Relaxed structures: P21/m MoTe2(001) on Fd-3m TiW(110) [bcc (110)]

4 cells of MoTe2(001) on 3 of TiW(110), with [100] along [001]; the film is strained by +0.2% and −3.8% in the plane and +3.0% along its normal. The learned potential PET-MAD placed the film on the substrate, for up to three pairs of terminations. DFT then relaxed up to 6 Å on each side of the interface, with the rest of the substrate held and the rest of the film rigid, and the same atoms of each slab alone.

The interface (16 Mo, 32 Te, 36 Ti and 36 W atoms), relaxed in r2SCAN+rVV10:
120
Lattice="0 6.3411 0 -13.4515 0 0 0 0 38.4" pbc="T T F"
Ti -11.208 3.147 6.804
Ti -6.725 3.147 6.804
Ti -2.241 3.147 6.804
Ti -8.967 4.777 6.806
Ti -4.483 4.777 6.806
Ti 0.001 4.777 6.806
W -11.209 0.003 6.985
W -6.725 0.003 6.985
W -2.241 0.003 6.985
W -8.968 1.574 6.99
W -4.484 1.574 6.99
W 0 1.574 6.99
W -8.969 3.178 9.047
W -4.485 3.178 9.047
W -0.001 3.178 9.047
W -11.21 4.745 9.047
W -6.726 4.745 9.047
W -2.242 4.745 9.047
Ti -11.21 1.586 9.087
Ti -6.726 1.586 9.087
Ti -2.243 1.586 9.087
Ti -8.969 6.337 9.089
Ti -4.485 6.337 9.089
Ti -0.001 6.337 9.089
W -11.21 0 11.308
W -6.726 0 11.308
W -2.242 0 11.308
W -8.968 1.585 11.308
W -4.484 1.585 11.308
W 0 1.585 11.308
Ti -11.21 3.171 11.308
Ti -6.726 3.171 11.308
Ti -2.242 3.171 11.308
Ti -8.968 4.756 11.308
Ti -4.484 4.756 11.308
Ti 0 4.756 11.308
Ti -6.726 1.578 13.549
Ti -2.241 1.578 13.549
W -8.965 3.175 13.53
W -4.484 3.17 13.54
W -0.002 3.175 13.53
W -11.209 4.761 13.537
W -6.725 4.762 13.533
W -2.242 4.762 13.533
Ti -8.965 0.018 13.552
Ti -4.484 0.013 13.56
Ti -0.002 0.018 13.552
Ti -11.209 1.58 13.559
W -6.724 0.029 15.779
W -2.243 0.029 15.78
W -13.45 1.557 15.769
W -8.968 1.558 15.771
W -4.483 1.596 15.821
Ti -6.735 3.149 15.776
Ti -2.232 3.15 15.775
Ti -11.209 3.168 15.77
Ti -8.95 4.798 15.787
Ti -4.484 4.758 15.799
Ti -0.016 4.798 15.786
W -11.209 6.335 15.809
W -8.958 3.167 17.799
W -0.008 3.166 17.796
W -11.209 4.715 17.847
W -6.732 4.746 17.802
W -2.235 4.745 17.802
W -4.483 3.203 17.88
Ti -4.483 0.011 18.15
Ti -11.209 1.612 18.114
Ti -6.76 1.602 18.177
Ti -2.207 1.603 18.175
Ti -13.426 6.328 18.273
Ti -8.992 6.327 18.273
Te -12.894 4.037 20.295
Te -9.538 4.037 20.297
Te -6.171 4.081 20.358
Te -2.811 4.08 20.357
Te -11.216 0.928 20.801
Te -7.789 0.936 20.863
Te -4.493 0.911 20.885
Te -1.192 0.935 20.861
Mo -7.865 3.346 22.333
Mo -1.114 3.346 22.331
Mo -11.218 3.35 22.284
Mo -4.492 3.355 22.321
Mo -12.972 5.705 22.404
Mo -9.46 5.705 22.406
Mo -6.161 5.684 22.521
Mo -2.822 5.684 22.519
Te -12.892 1.793 23.871
Te -9.541 1.794 23.871
Te -6.174 1.811 23.916
Te -2.807 1.811 23.914
Te -11.217 5.032 24.352
Te -7.877 4.993 24.454
Te -4.49 4.955 24.488
Te -1.105 4.993 24.452
Te -11.221 1.27 27.579
Te -7.858 1.27 27.579
Te -4.495 1.27 27.579
Te -1.132 1.27 27.579
Te -12.897 4.429 28.164
Te -9.534 4.429 28.164
Te -6.171 4.429 28.164
Te -2.808 4.429 28.164
Mo -12.9 1.966 29.556
Mo -9.537 1.966 29.556
Mo -6.174 1.966 29.556
Mo -2.812 1.966 29.556
Mo -11.212 6.017 29.75
Mo -7.849 6.017 29.75
Mo -4.487 6.017 29.75
Mo -1.124 6.017 29.75
Te -11.212 3.551 31.165
Te -7.849 3.551 31.165
Te -4.486 3.551 31.165
Te -1.123 3.551 31.165
Te -12.891 0.369 31.724
Te -9.528 0.369 31.724
Te -6.166 0.369 31.724
Te -2.803 0.369 31.724

The strained slab of P21/m MoTe2(001) alone (16 Mo and 32 Te atoms), relaxed in r2SCAN+rVV10:
48
Lattice="0 6.3411 0 -13.4515 0 0 0 0 25.6" pbc="T T F"
Te -12.901 3.983 7.128
Te -9.538 3.983 7.128
Te -6.175 3.983 7.128
Te -2.812 3.983 7.127
Te -11.219 0.867 7.682
Te -7.856 0.867 7.683
Te -4.494 0.867 7.682
Te -1.131 0.867 7.683
Mo -11.219 3.319 9.105
Mo -7.856 3.319 9.105
Mo -4.493 3.319 9.105
Mo -1.131 3.319 9.105
Mo -12.899 5.633 9.275
Mo -9.54 5.633 9.276
Mo -6.174 5.633 9.276
Mo -2.813 5.633 9.276
Te -12.901 1.745 10.69
Te -9.538 1.745 10.69
Te -6.175 1.745 10.69
Te -2.812 1.745 10.69
Te -11.219 4.955 11.258
Te -7.856 4.956 11.257
Te -4.493 4.955 11.258
Te -1.13 4.956 11.257
Te -11.226 1.129 14.297
Te -7.863 1.129 14.297
Te -4.5 1.129 14.297
Te -1.137 1.129 14.297
Te -12.902 4.288 14.883
Te -9.539 4.288 14.883
Te -6.176 4.288 14.883
Te -2.813 4.288 14.883
Mo -12.905 1.824 16.275
Mo -9.542 1.824 16.275
Mo -6.179 1.824 16.275
Mo -2.816 1.824 16.275
Mo -11.217 5.875 16.468
Mo -7.854 5.875 16.468
Mo -4.491 5.875 16.468
Mo -1.128 5.875 16.468
Te -11.217 3.409 17.883
Te -7.854 3.409 17.883
Te -4.491 3.409 17.883
Te -1.128 3.409 17.883
Te -12.896 0.227 18.442
Te -9.533 0.227 18.442
Te -6.17 0.227 18.442
Te -2.807 0.227 18.442

The interface (16 Mo, 32 Te, 36 Ti and 36 W atoms), relaxed in r2SCAN+rVV10:
120
Lattice="0 6.3411 0 -13.4515 0 0 0 0 38.4" pbc="T T F"
Ti -11.208 3.147 6.8
Ti -6.725 3.147 6.8
Ti -2.241 3.147 6.8
Ti -8.967 4.777 6.803
Ti -4.483 4.777 6.803
Ti 0.001 4.777 6.803
W -11.209 0.003 6.981
W -6.725 0.003 6.981
W -2.241 0.003 6.981
W -8.968 1.574 6.986
W -4.484 1.574 6.986
W 0 1.574 6.986
W -8.969 3.178 9.044
W -4.485 3.178 9.044
W -0.001 3.178 9.044
W -11.21 4.745 9.044
W -6.726 4.745 9.044
W -2.242 4.745 9.044
Ti -11.21 1.586 9.083
Ti -6.726 1.586 9.083
Ti -2.243 1.586 9.083
Ti -8.969 6.337 9.085
Ti -4.485 6.337 9.085
Ti -0.001 6.337 9.085
W -11.21 0 11.305
W -6.726 0 11.305
W -2.242 0 11.305
W -8.968 1.585 11.305
W -4.484 1.585 11.305
W 0 1.585 11.305
Ti -11.21 3.171 11.305
Ti -6.726 3.171 11.305
Ti -2.242 3.171 11.305
Ti -8.968 4.756 11.305
Ti -4.484 4.756 11.305
Ti 0 4.756 11.305
Ti -8.967 0.011 13.546
Ti 0.001 0.01 13.546
Ti -6.728 1.571 13.549
Ti -2.239 1.571 13.548
W -13.45 3.168 13.53
W -8.968 3.168 13.531
W -4.483 3.169 13.533
W -11.209 4.76 13.538
W -6.728 4.755 13.525
W -2.238 4.755 13.525
Ti -4.483 0.009 13.555
Ti -11.209 1.575 13.557
W -6.723 0.035 15.766
W -2.241 0.035 15.765
W -13.447 1.562 15.776
W -8.969 1.562 15.776
W -4.482 1.599 15.804
Ti -6.741 3.135 15.782
Ti -2.224 3.134 15.781
Ti -11.208 3.175 15.798
Ti -8.957 4.783 15.776
Ti -4.482 4.766 15.766
Ti -0.008 4.782 15.776
W -11.208 6.336 15.821
W -8.959 3.189 17.796
W -4.481 3.222 17.837
W -0.005 3.188 17.796
W -6.732 4.769 17.793
W -2.231 4.769 17.791
W -11.208 4.734 17.888
Ti -11.208 1.582 18.145
Ti -4.481 6.326 18.112
Ti -8.931 6.336 18.177
Ti -0.033 6.334 18.174
Ti -6.698 1.615 18.268
Ti -2.265 1.615 18.27
Te -12.878 3.907 20.346
Te -9.519 3.905 20.348
Te -6.149 3.94 20.3
Te -2.796 3.939 20.299
Te -4.472 0.705 20.791
Te -11.196 0.721 20.877
Te -7.898 0.697 20.858
Te -1.047 0.697 20.857
Mo -11.199 4.623 22.32
Mo -7.824 4.631 22.331
Mo -4.472 4.628 22.284
Mo -1.121 4.631 22.33
Mo -6.23 2.269 22.398
Mo -2.716 2.268 22.397
Mo -12.868 2.292 22.503
Mo -9.528 2.292 22.505
Te -12.88 6.173 23.911
Te -9.517 6.173 23.912
Te -6.15 6.187 23.869
Te -2.795 6.187 23.869
Te -4.472 2.934 24.345
Te -7.814 2.968 24.445
Te -1.131 2.968 24.443
Te -11.199 3.003 24.474
Te -11.196 5.529 27.546
Te -7.833 5.529 27.546
Te -4.47 5.529 27.546
Te -1.107 5.529 27.546
Te -12.881 2.367 28.137
Te -9.518 2.367 28.137
Te -6.155 2.367 28.137
Te -2.793 2.367 28.137
Mo -12.878 4.839 29.526
Mo -9.515 4.839 29.526
Mo -6.152 4.839 29.526
Mo -2.789 4.839 29.526
Mo -11.192 0.786 29.723
Mo -7.829 0.786 29.723
Mo -4.466 0.786 29.723
Mo -1.103 0.786 29.723
Te -11.192 3.248 31.133
Te -7.829 3.248 31.133
Te -4.466 3.248 31.133
Te -1.103 3.248 31.133
Te -12.873 0.09 31.696
Te -9.51 0.09 31.696
Te -6.147 0.09 31.696
Te -2.784 0.09 31.696

The strained slab of P21/m MoTe2(001) alone (16 Mo and 32 Te atoms), relaxed in r2SCAN+rVV10:
48
Lattice="0 6.3411 0 -13.4515 0 0 0 0 25.6" pbc="T T F"
Te -12.876 3.841 7.131
Te -9.513 3.841 7.131
Te -6.151 3.841 7.131
Te -2.788 3.841 7.131
Te -11.196 0.606 7.683
Te -7.833 0.606 7.683
Te -4.47 0.606 7.683
Te -1.107 0.606 7.683
Mo -11.194 4.497 9.113
Mo -7.831 4.497 9.113
Mo -4.468 4.497 9.113
Mo -1.105 4.497 9.113
Mo -12.877 2.185 9.271
Mo -9.514 2.185 9.271
Mo -6.151 2.185 9.271
Mo -2.788 2.185 9.271
Te -12.876 6.079 10.693
Te -9.513 6.079 10.693
Te -6.15 6.079 10.693
Te -2.787 6.079 10.693
Te -11.195 2.836 11.257
Te -7.832 2.836 11.257
Te -4.47 2.836 11.257
Te -1.107 2.836 11.257
Te -11.191 5.461 14.287
Te -7.828 5.461 14.287
Te -4.466 5.461 14.287
Te -1.103 5.461 14.287
Te -12.877 2.3 14.878
Te -9.514 2.3 14.878
Te -6.151 2.3 14.878
Te -2.788 2.3 14.878
Mo -12.874 4.771 16.267
Mo -9.511 4.771 16.267
Mo -6.148 4.771 16.267
Mo -2.785 4.771 16.267
Mo -11.187 0.719 16.465
Mo -7.825 0.719 16.465
Mo -4.462 0.719 16.465
Mo -1.099 0.719 16.465
Te -11.188 3.181 17.874
Te -7.825 3.181 17.874
Te -4.462 3.181 17.874
Te -1.099 3.181 17.874
Te -12.869 0.023 18.437
Te -9.506 0.023 18.437
Te -6.143 0.023 18.437
Te -2.78 0.023 18.437
